Relaxed structures from a DFT study of interstitial Li at the coherent twin boundary on (111) in CdTe (F-43m)

They can include metastable forms and reference structures, such as a clean host or a free molecule. Learned potentials proposed many of the starting structures, and made any amorphous part.

A guest at one site (Cd120LiTe120, charge +1), relaxed in r2SCAN:
241
Lattice="13.9106 -8.0313 0 0 16.0625 0 0 0 37.8799" pbc="T T T"
Te 6.955 -4.015 2.823
Te 11.576 -4.004 2.82
Te 0 0 2.843
Te 4.655 0.008 2.82
Te 9.274 0 2.825
Te 2.335 4.028 2.82
Te 6.955 4.016 2.823
Te 11.59 3.996 2.82
Te 0 8.032 2.823
Te 4.637 8.031 2.825
Te 9.255 8.04 2.82
Te 2.32 12.027 2.82
Cd 2.379 -1.373 3.729
Cd 0 2.747 3.729
Cd 11.532 6.658 3.729
Cd 9.267 -5.35 3.773
Cd 6.966 -1.345 3.769
Cd 11.593 -1.326 3.769
Cd 4.643 2.681 3.773
Cd 9.263 2.672 3.769
Cd 2.318 6.705 3.769
Cd 6.945 6.686 3.769
Cd 0 10.701 3.773
Cd 4.648 10.703 3.769
Li 0 0 5.67
Te 9.253 -5.342 6.613
Te 2.309 -1.333 6.617
Te 6.951 -1.324 6.612
Te 11.581 -1.349 6.612
Te 0 2.667 6.617
Te 4.658 2.689 6.613
Te 9.289 2.674 6.612
Te 2.329 6.682 6.612
Te 6.959 6.708 6.612
Te 11.601 6.698 6.617
Te 0 10.684 6.613
Te 4.622 10.705 6.612
Cd 11.531 -6.657 7.629
Cd 4.694 -2.71 7.603
Cd 9.259 -2.67 7.59
Cd 6.969 1.348 7.59
Cd 11.594 1.323 7.59
Cd 2.38 1.374 7.629
Cd 9.216 5.321 7.603
Cd 0 5.421 7.603
Cd 4.651 5.361 7.59
Cd 2.317 9.354 7.59
Cd 6.942 9.379 7.59
Cd 0 13.315 7.629
Te 11.588 -6.69 10.443
Te 4.633 -2.674 10.425
Te 9.271 -2.676 10.422
Te 2.324 1.341 10.443
Te 6.958 1.341 10.422
Te 11.593 1.336 10.423
Te 0 5.349 10.425
Te 4.64 5.355 10.422
Te 9.278 5.357 10.425
Te 2.318 9.367 10.422
Te 6.953 9.372 10.423
Te 0 13.38 10.443
Cd 9.261 -5.346 11.391
Cd 2.32 -1.339 11.392
Cd 6.957 -1.334 11.382
Cd 11.588 -1.339 11.382
Cd 0 2.678 11.392
Cd 4.651 2.685 11.391
Cd 9.277 2.674 11.382
Cd 2.323 6.692 11.382
Cd 6.954 6.697 11.382
Cd 11.591 6.692 11.392
Cd 0 10.693 11.391
Cd 4.634 10.705 11.382
Te 9.273 -5.353 14.216
Te 2.32 -1.339 14.215
Te 6.955 -1.338 14.209
Te 11.593 -1.339 14.209
Te 0.001 2.678 14.215
Te 4.639 2.678 14.216
Te 9.275 2.678 14.209
Te 2.319 6.692 14.209
Te 6.957 6.693 14.209
Te 11.592 6.693 14.215
Te 0.001 10.707 14.216
Te 4.637 10.709 14.209
Cd 6.953 -4.014 15.167
Cd 11.591 -4.013 15.167
Cd 0 0 15.167
Cd 4.64 0.001 15.167
Cd 9.274 0 15.162
Cd 2.321 4.018 15.167
Cd 6.958 4.017 15.167
Cd 11.592 4.013 15.167
Cd 0.001 8.029 15.166
Cd 4.637 8.031 15.162
Cd 9.272 8.032 15.167
Cd 2.32 12.045 15.167
Te 6.955 -4.015 17.997
Te 11.593 -4.015 17.997
Te 0.001 0 17.997
Te 4.638 0 17.997
Te 9.274 0 17.993
Te 2.319 4.016 17.997
Te 6.957 4.016 17.997
Te 11.593 4.016 17.997
Te 0.001 8.031 17.997
Te 4.637 8.031 17.993
Te 9.274 8.031 17.997
Te 2.319 12.047 17.997
Cd 11.592 -6.692 18.946
Cd 4.637 -2.677 18.947
Cd 9.274 -2.676 18.945
Cd 2.319 1.339 18.946
Cd 6.957 1.339 18.945
Cd 11.592 1.338 18.945
Cd 0.001 5.354 18.947
Cd 4.638 5.355 18.945
Cd 9.275 5.354 18.947
Cd 2.319 9.369 18.945
Cd 6.955 9.37 18.945
Cd 0.001 13.385 18.946
Te 11.593 -6.693 21.78
Te 4.637 -2.677 21.781
Te 9.274 -2.677 21.779
Te 2.319 1.339 21.78
Te 6.956 1.339 21.779
Te 11.592 1.338 21.779
Te 0 5.354 21.781
Te 4.638 5.355 21.779
Te 9.274 5.355 21.781
Te 2.319 9.37 21.779
Te 6.955 9.37 21.779
Te 0 13.386 21.78
Cd 9.274 -5.354 22.724
Cd 2.319 -1.338 22.725
Cd 6.956 -1.338 22.725
Cd 11.592 -1.339 22.725
Cd 0 2.677 22.725
Cd 4.638 2.677 22.724
Cd 9.274 2.677 22.725
Cd 2.319 6.693 22.725
Cd 6.956 6.693 22.725
Cd 11.593 6.693 22.725
Cd 0 10.708 22.724
Cd 4.637 10.709 22.725
Te 9.274 -5.354 25.562
Te 2.318 -1.338 25.563
Te 6.955 -1.338 25.563
Te 11.593 -1.339 25.563
Te 0 2.677 25.563
Te 4.637 2.677 25.562
Te 9.274 2.678 25.563
Te 2.318 6.693 25.563
Te 6.956 6.693 25.563
Te 11.593 6.693 25.563
Te 0 10.709 25.562
Te 4.637 10.709 25.563
Cd 6.956 -4.016 26.507
Cd 11.592 -4.016 26.508
Cd 0 0 26.509
Cd 4.637 0 26.508
Cd 9.274 0 26.506
Cd 2.318 4.015 26.508
Cd 6.955 4.015 26.507
Cd 11.593 4.016 26.508
Cd 0 8.032 26.507
Cd 4.637 8.031 26.506
Cd 9.274 8.032 26.508
Cd 2.318 12.047 26.508
Te 6.957 -4.016 29.355
Te 11.593 -4.016 29.356
Te 0 0 29.357
Te 4.636 0 29.356
Te 9.274 0 29.353
Te 2.318 4.015 29.356
Te 6.954 4.015 29.355
Te 11.592 4.017 29.356
Te 0 8.033 29.355
Te 4.637 8.032 29.353
Te 9.275 8.031 29.356
Te 2.318 12.048 29.356
Cd 9.275 -5.355 30.293
Cd 2.318 -1.338 30.295
Cd 6.956 -1.339 30.29
Cd 11.592 -1.338 30.29
Cd 0 2.677 30.295
Cd 4.635 2.676 30.293
Cd 9.273 2.677 30.289
Cd 2.318 6.694 30.29
Cd 6.955 6.693 30.29
Cd 11.593 6.693 30.295
Cd 0 10.71 30.293
Cd 4.637 10.709 30.29
Te 9.275 -5.355 33.14
Te 2.318 -1.338 33.142
Te 6.956 -1.338 33.135
Te 11.592 -1.338 33.135
Te 0 2.677 33.142
Te 4.635 2.676 33.14
Te 9.273 2.677 33.135
Te 2.319 6.693 33.135
Te 6.955 6.693 33.135
Te 11.593 6.693 33.142
Te 0 10.711 33.14
Te 4.637 10.708 33.135
Cd 11.592 -6.693 34.075
Cd 4.639 -2.678 34.067
Cd 9.274 -2.676 34.068
Cd 2.318 1.339 34.075
Cd 6.956 1.338 34.068
Cd 11.591 1.339 34.068
Cd 0 5.357 34.067
Cd 4.637 5.355 34.068
Cd 9.272 5.353 34.067
Cd 2.319 9.37 34.068
Cd 6.955 9.37 34.068
Cd 0 13.386 34.075
Te 11.583 -6.687 36.931
Te 4.641 -2.679 36.916
Te 9.272 -2.675 36.917
Te 2.326 1.344 36.931
Te 6.958 1.339 36.917
Te 11.591 1.336 36.917
Te 0 5.36 36.916
Te 4.638 5.356 36.917
Te 9.269 5.352 36.917
Te 2.319 9.368 36.917
Te 6.952 9.371 36.917
Te 0 13.376 36.931
Cd 11.593 -4.002 37.849
Cd 0 0 37.787
Cd 4.648 -0.007 37.849
Cd 2.318 4.03 37.849
Cd 11.58 4.01 37.849
Cd 9.262 8.024 37.849
Cd 2.33 12.041 37.849
Cd 6.959 -4.018 37.855
Cd 9.273 0 37.856
Cd 6.951 4.014 37.855
Cd 0 8.036 37.855
Cd 4.636 8.032 37.856

A guest at one site (Cd120LiTe120, charge +1), relaxed in r2SCAN:
241
Lattice="13.9106 -8.0313 0 0 16.0625 0 0 0 37.8799" pbc="T T T"
Te 11.574 -4.012 2.812
Te 4.639 -0.024 2.812
Te 9.274 -0.005 2.815
Te 13.894 0.008 2.812
Te 2.319 4.011 2.835
Te 6.974 4.019 2.812
Te 11.592 4.011 2.816
Te 4.653 8.039 2.812
Te 9.274 8.027 2.815
Te 13.909 8.007 2.812
Te 2.319 12.043 2.815
Te 6.956 12.043 2.816
Cd 13.851 -5.393 3.721
Cd 4.697 2.638 3.721
Cd 2.319 6.758 3.721
Cd 6.967 -1.348 3.761
Cd 11.586 -1.34 3.765
Cd 9.284 2.666 3.761
Cd 6.962 6.692 3.765
Cd 11.581 6.683 3.761
Cd 0.001 10.717 3.761
Cd 4.636 10.717 3.761
Cd 9.264 10.697 3.761
Cd 2.319 14.712 3.764
Li 2.319 4.011 5.662
Te 9.278 -5.344 6.603
Te 6.941 -1.348 6.603
Te 11.572 -1.33 6.605
Te 0.009 2.678 6.609
Te 4.628 2.678 6.609
Te 9.27 2.688 6.603
Te 13.901 2.662 6.604
Te 2.319 6.677 6.609
Te 6.976 6.701 6.605
Te 11.607 6.684 6.603
Te 4.647 10.693 6.604
Te 2.319 14.696 6.605
Cd 9.261 -2.672 7.582
Cd 13.849 -2.646 7.621
Cd 2.319 1.263 7.621
Cd 7.014 1.3 7.595
Cd 11.578 1.342 7.582
Cd 4.699 5.385 7.621
Cd 9.287 5.359 7.582
Cd 11.535 9.332 7.595
Cd 2.319 9.431 7.595
Cd 6.97 9.373 7.582
Cd 0.002 13.365 7.582
Cd 4.636 13.365 7.582
Te 11.596 -6.695 10.417
Te 9.272 -2.679 10.414
Te 13.906 -2.679 10.435
Te 2.319 1.328 10.435
Te 6.951 1.337 10.417
Te 11.589 1.335 10.414
Te 4.642 5.353 10.435
Te 9.276 5.352 10.414
Te 2.319 9.36 10.416
Te 6.958 9.366 10.414
Te 0.001 13.378 10.415
Te 4.636 13.378 10.415
Cd 9.272 -5.354 11.374
Cd 6.953 -1.346 11.374
Cd 11.579 -1.335 11.383
Cd -0.001 2.672 11.383
Cd 4.638 2.672 11.383
Cd 9.275 2.677 11.374
Cd 13.907 2.672 11.374
Cd 2.319 6.69 11.384
Cd 6.969 6.696 11.383
Cd 11.595 6.685 11.374
Cd 4.641 10.703 11.374
Cd 2.319 14.704 11.383
Te 6.955 -1.343 14.201
Te 11.591 -1.342 14.208
Te -0.001 2.672 14.207
Te 4.638 2.672 14.207
Te 9.273 2.672 14.201
Te 2.319 6.689 14.208
Te 6.957 6.689 14.208
Te 11.593 6.688 14.201
Te 0.001 10.703 14.201
Te 4.636 10.703 14.201
Te 9.275 10.703 14.201
Te 2.319 14.717 14.208
Cd 11.59 -4.02 15.159
Cd 4.638 -0.007 15.159
Cd 9.272 -0.004 15.159
Cd 13.909 -0.003 15.159
Cd 2.319 4.01 15.159
Cd 6.958 4.011 15.159
Cd 11.592 4.01 15.154
Cd 4.639 8.028 15.159
Cd 9.276 8.028 15.158
Cd 2.319 12.039 15.159
Cd 6.956 12.042 15.154
Cd -0.001 16.055 15.159
Te 11.592 -4.021 17.989
Te 4.637 -0.005 17.989
Te 9.273 -0.005 17.989
Te 2.319 4.01 17.989
Te 6.956 4.01 17.989
Te 11.592 4.01 17.985
Te 0 8.026 17.989
Te 4.637 8.026 17.989
Te 9.275 8.027 17.989
Te 2.319 12.041 17.989
Te 6.955 12.042 17.985
Te 0 16.057 17.989
Cd 9.273 -2.682 18.937
Cd 2.319 1.333 18.938
Cd 6.955 1.333 18.939
Cd 11.592 1.334 18.937
Cd 0 5.349 18.938
Cd 4.637 5.349 18.938
Cd 9.275 5.349 18.937
Cd 2.318 9.364 18.939
Cd 6.956 9.365 18.937
Cd 11.592 9.365 18.939
Cd 0 13.379 18.937
Cd 4.638 13.379 18.937
Te 9.273 -2.682 21.771
Te 2.318 1.333 21.772
Te 6.955 1.333 21.773
Te 11.592 1.333 21.771
Te 0 5.349 21.772
Te 4.637 5.349 21.772
Te 9.274 5.349 21.771
Te 2.318 9.364 21.773
Te 6.956 9.365 21.772
Te 11.592 9.365 21.773
Te 0 13.38 21.771
Te 4.637 13.38 21.771
Cd 6.955 -1.344 22.717
Cd 11.592 -1.344 22.716
Cd 0 2.672 22.717
Cd 4.636 2.672 22.717
Cd 9.273 2.672 22.717
Cd 2.318 6.687 22.717
Cd 6.956 6.687 22.716
Cd 11.592 6.687 22.717
Cd 0 10.703 22.717
Cd 4.637 10.703 22.717
Cd 9.274 10.703 22.717
Cd 2.318 14.718 22.716
Te 6.955 -1.344 25.555
Te 11.592 -1.344 25.554
Te 0 2.672 25.555
Te 4.636 2.672 25.555
Te 9.273 2.671 25.555
Te 2.318 6.687 25.555
Te 6.955 6.687 25.554
Te 11.592 6.688 25.555
Te 0 10.702 25.555
Te 4.636 10.702 25.555
Te 9.274 10.703 25.555
Te 2.318 14.719 25.554
Cd 11.592 -4.021 26.5
Cd 4.636 -0.005 26.5
Cd 9.274 -0.006 26.499
Cd 2.318 4.01 26.501
Cd 6.954 4.01 26.5
Cd 11.592 4.01 26.498
Cd 0 8.025 26.5
Cd 4.636 8.025 26.5
Cd 9.273 8.025 26.499
Cd 2.318 12.042 26.499
Cd 6.955 12.041 26.498
Cd 0 16.057 26.5
Te 11.593 -4.022 29.348
Te 4.637 -0.004 29.348
Te 9.275 -0.006 29.347
Te 2.318 4.01 29.349
Te 6.954 4.01 29.348
Te 11.592 4.01 29.345
Te 0.001 8.025 29.348
Te 4.636 8.025 29.347
Te 9.272 8.025 29.347
Te 2.318 12.043 29.347
Te 6.955 12.041 29.345
Te 0 16.058 29.348
Cd 6.956 -1.344 30.281
Cd 11.594 -1.345 30.285
Cd 0 2.672 30.286
Cd 4.636 2.672 30.286
Cd 9.274 2.671 30.281
Cd 2.318 6.687 30.286
Cd 6.954 6.686 30.285
Cd 11.592 6.687 30.281
Cd 0 10.703 30.281
Cd 4.637 10.703 30.281
Cd 9.273 10.703 30.281
Cd 2.318 14.72 30.285
Te 6.955 -1.344 33.127
Te 11.594 -1.345 33.131
Te 0.001 2.672 33.134
Te 4.636 2.672 33.134
Te 9.274 2.672 33.127
Te 2.318 6.687 33.133
Te 6.953 6.686 33.131
Te 11.592 6.687 33.127
Te 0 10.704 33.127
Te 4.637 10.704 33.127
Te 9.273 10.703 33.127
Te 2.318 14.721 33.131
Cd 9.273 -2.683 34.06
Cd 2.318 1.334 34.066
Cd 6.957 1.332 34.059
Cd 11.592 1.334 34.06
Cd 0 5.349 34.066
Cd 4.636 5.349 34.066
Cd 9.274 5.348 34.06
Cd 2.318 9.367 34.059
Cd 6.955 9.365 34.06
Cd 11.59 9.364 34.059
Cd -0.001 13.38 34.06
Cd 4.638 13.38 34.06
Te 9.271 -2.681 36.909
Te 13.902 -2.677 36.923
Te 2.318 1.324 36.923
Te 6.96 1.331 36.909
Te 11.591 1.336 36.909
Te 9.276 5.35 36.909
Te 4.645 5.354 36.923
Te 2.318 9.37 36.909
Te 6.957 9.367 36.909
Te 11.588 9.362 36.909
Te -0.001 13.378 36.909
Te 4.638 13.378 36.909
Cd 11.581 -4.027 37.841
Cd 4.649 -0.011 37.841
Cd 9.278 -0.007 37.846
Cd 2.319 4.011 37.78
Cd 6.967 4.004 37.841
Cd 11.592 4.011 37.848
Cd 0.001 8.04 37.841
Cd 4.636 8.04 37.841
Cd 9.27 8.024 37.846
Cd 13.899 8.02 37.841
Cd 2.318 12.047 37.846
Cd 6.955 12.042 37.848

A guest at one site (Cd120LiTe120, charge +1), relaxed in r2SCAN:
241
Lattice="13.9106 -8.0313 0 0 16.0625 0 0 0 37.8799" pbc="T T T"
Li 2.319 1.339 1.883
Te 11.571 -4.002 2.827
Te 0.009 0.006 2.831
Te 4.628 0.006 2.831
Te 9.27 0.015 2.825
Te 13.901 -0.01 2.825
Te 2.319 4.006 2.831
Te 6.977 4.029 2.827
Te 11.607 4.013 2.825
Te 4.647 8.021 2.825
Te 9.278 8.046 2.825
Te 2.319 12.023 2.827
Te 6.941 12.044 2.825
Cd 9.261 -5.345 3.799
Cd 13.85 -5.318 3.837
Cd 7.014 -1.372 3.814
Cd 11.578 -1.33 3.799
Cd 4.699 2.713 3.837
Cd 9.288 2.686 3.799
Cd 6.97 6.701 3.799
Cd 11.534 6.66 3.815
Cd 2.319 6.761 3.814
Cd 0.001 10.693 3.799
Cd 4.637 10.693 3.799
Cd 2.319 14.654 3.837
Te 13.909 -5.352 6.646
Te 9.268 -5.348 6.626
Te 6.944 -1.331 6.631
Te 11.584 -1.335 6.626
Te 4.64 2.679 6.646
Te 9.28 2.684 6.626
Te 2.319 6.68 6.631
Te 6.964 6.696 6.626
Te 11.605 6.701 6.631
Te 0.002 10.701 6.626
Te 4.636 10.701 6.626
Te 2.319 14.722 6.646
Cd 11.578 -6.684 7.596
Cd 9.267 -2.672 7.59
Cd 13.897 -2.668 7.596
Cd 2.319 1.34 7.599
Cd 6.97 1.347 7.596
Cd 11.592 1.34 7.594
Cd 4.651 5.364 7.596
Cd 9.281 5.359 7.59
Cd 2.319 9.363 7.59
Cd 6.956 9.371 7.594
Cd 0 13.37 7.596
Cd 4.638 13.37 7.596
Te 11.59 -6.692 10.427
Te 4.638 -2.678 10.427
Te 9.272 -2.675 10.422
Te 2.319 1.339 10.428
Te 6.957 1.339 10.427
Te 11.592 1.339 10.426
Te -0.001 5.357 10.427
Te 4.638 5.357 10.427
Te 9.275 5.356 10.423
Te 2.319 9.369 10.422
Te 6.955 9.371 10.426
Te -0.001 13.385 10.427
Cd 9.272 -5.352 11.38
Cd 13.909 -5.352 11.38
Cd 2.319 -1.34 11.38
Cd 6.956 -1.338 11.381
Cd 11.59 -1.337 11.38
Cd 4.639 2.679 11.38
Cd 9.276 2.68 11.38
Cd 2.319 6.694 11.381
Cd 6.958 6.694 11.38
Cd 11.591 6.693 11.381
Cd 0.001 10.707 11.38
Cd 4.636 10.707 11.38
Te 9.273 -5.353 14.21
Te 2.318 -1.338 14.209
Te 6.955 -1.338 14.211
Te 11.591 -1.338 14.21
Te 0 2.678 14.209
Te 4.637 2.678 14.209
Te 9.274 2.679 14.21
Te 2.318 6.693 14.211
Te 6.956 6.694 14.21
Te 11.592 6.694 14.211
Te 0 10.709 14.21
Te 4.636 10.709 14.21
Cd 6.955 -4.015 15.159
Cd 11.592 -4.014 15.159
Cd 0 0.001 15.159
Cd 4.637 0.001 15.159
Cd 9.274 0.002 15.159
Cd 2.318 4.016 15.159
Cd 6.956 4.017 15.159
Cd 11.593 4.016 15.159
Cd -0.001 8.032 15.159
Cd 4.637 8.032 15.159
Cd 9.274 8.033 15.159
Cd 2.318 12.047 15.159
Te 6.955 -4.015 17.993
Te 11.592 -4.015 17.993
Te 0 0.001 17.993
Te 4.637 0.001 17.993
Te 9.274 0.001 17.993
Te 2.318 4.016 17.993
Te 6.955 4.016 17.993
Te 11.593 4.016 17.994
Te 0 8.032 17.993
Te 4.637 8.032 17.993
Te 9.274 8.032 17.994
Te 2.318 12.047 17.993
Cd 11.592 -6.692 18.938
Cd 4.637 -2.676 18.938
Cd 9.273 -2.676 18.938
Cd 2.318 1.339 18.939
Cd 6.955 1.339 18.938
Cd 11.592 1.339 18.939
Cd 0 5.355 18.938
Cd 4.637 5.355 18.938
Cd 9.274 5.355 18.938
Cd 2.318 9.37 18.938
Cd 6.955 9.371 18.939
Cd 0 13.386 18.938
Te 11.593 -6.692 21.776
Te 4.636 -2.676 21.777
Te 9.273 -2.676 21.776
Te 2.318 1.339 21.777
Te 6.955 1.339 21.777
Te 11.592 1.339 21.777
Te 0 5.354 21.777
Te 4.637 5.354 21.776
Te 9.274 5.355 21.776
Te 2.318 9.37 21.776
Te 6.955 9.37 21.777
Te 0 13.386 21.777
Cd 9.274 -5.353 22.716
Cd 2.318 -1.338 22.718
Cd 6.955 -1.338 22.717
Cd 11.592 -1.338 22.716
Cd 0 2.678 22.718
Cd 4.637 2.678 22.718
Cd 9.273 2.678 22.716
Cd 2.318 6.692 22.717
Cd 6.956 6.693 22.716
Cd 11.593 6.694 22.717
Cd 0 10.709 22.716
Cd 4.636 10.709 22.716
Te 9.275 -5.353 25.558
Te 2.319 -1.337 25.56
Te 6.954 -1.337 25.559
Te 11.592 -1.339 25.558
Te 0.001 2.677 25.56
Te 4.636 2.677 25.56
Te 9.273 2.678 25.558
Te 2.319 6.692 25.559
Te 6.956 6.692 25.558
Te 11.594 6.694 25.559
Te 0.001 10.709 25.558
Te 4.636 10.709 25.558
Cd 6.955 -4.015 26.497
Cd 11.593 -4.016 26.501
Cd 0.001 0.001 26.503
Cd 4.636 0.001 26.502
Cd 9.274 0.001 26.497
Cd 2.319 4.015 26.502
Cd 6.954 4.016 26.501
Cd 11.592 4.016 26.497
Cd 0 8.032 26.497
Cd 4.637 8.032 26.497
Cd 9.274 8.032 26.497
Cd 2.319 12.048 26.501
Te 6.956 -4.015 29.348
Te 9.274 0.001 29.348
Te 11.592 4.016 29.348
Te 0 8.032 29.348
Te 4.637 8.032 29.348
Te 9.274 8.032 29.348
Te 11.594 -4.016 29.353
Te 0.001 0.001 29.355
Te 4.636 0.001 29.355
Te 2.319 4.015 29.355
Te 6.954 4.015 29.353
Te 2.319 12.049 29.353
Cd 9.273 -5.354 30.282
Cd 2.319 -1.338 30.289
Cd 6.957 -1.339 30.281
Cd 11.592 -1.337 30.282
Cd 0.001 2.678 30.289
Cd 4.637 2.677 30.289
Cd 9.275 2.677 30.282
Cd 2.319 6.695 30.281
Cd 6.956 6.694 30.282
Cd 11.591 6.692 30.281
Cd 0 10.709 30.282
Cd 4.638 10.709 30.282
Te 9.271 -5.353 33.131
Te 13.903 -5.349 33.144
Te 6.96 -1.34 33.13
Te 11.591 -1.336 33.131
Te 4.645 2.682 33.144
Te 9.277 2.678 33.131
Te 2.319 6.698 33.13
Te 6.957 6.695 33.131
Te 11.588 6.691 33.13
Te -0.001 10.706 33.131
Te 4.638 10.706 33.131
Te 2.319 14.715 33.144
Cd 2.319 1.339 34.001
Cd 4.649 -2.683 34.062
Cd 9.278 -2.679 34.068
Cd 6.967 1.332 34.062
Cd 11.593 1.339 34.07
Cd 13.899 5.349 34.062
Cd 0.001 5.368 34.062
Cd 4.637 5.368 34.062
Cd 9.27 5.353 34.068
Cd 2.319 9.375 34.068
Cd 6.956 9.37 34.07
Cd 11.581 9.363 34.062
Te 11.575 -6.684 36.913
Te 9.274 -2.676 36.916
Te 13.895 -2.665 36.913
Te 2.319 1.339 36.936
Te 6.974 1.348 36.913
Te 11.592 1.339 36.918
Te 13.909 5.335 36.913
Te 4.653 5.366 36.913
Te 9.274 5.355 36.916
Te 2.319 9.371 36.916
Te 6.956 9.371 36.918
Te 4.639 13.366 36.913
Cd 4.697 -0.034 37.823
Cd 2.319 4.086 37.823
Cd 13.851 7.997 37.823
Cd 6.967 -4.02 37.862
Cd 11.586 -4.011 37.866
Cd 9.284 -0.006 37.862
Cd 6.962 4.02 37.866
Cd 11.582 4.011 37.862
Cd 0.001 8.044 37.862
Cd 4.636 8.044 37.862
Cd 9.264 8.025 37.862
Cd 2.319 12.04 37.866
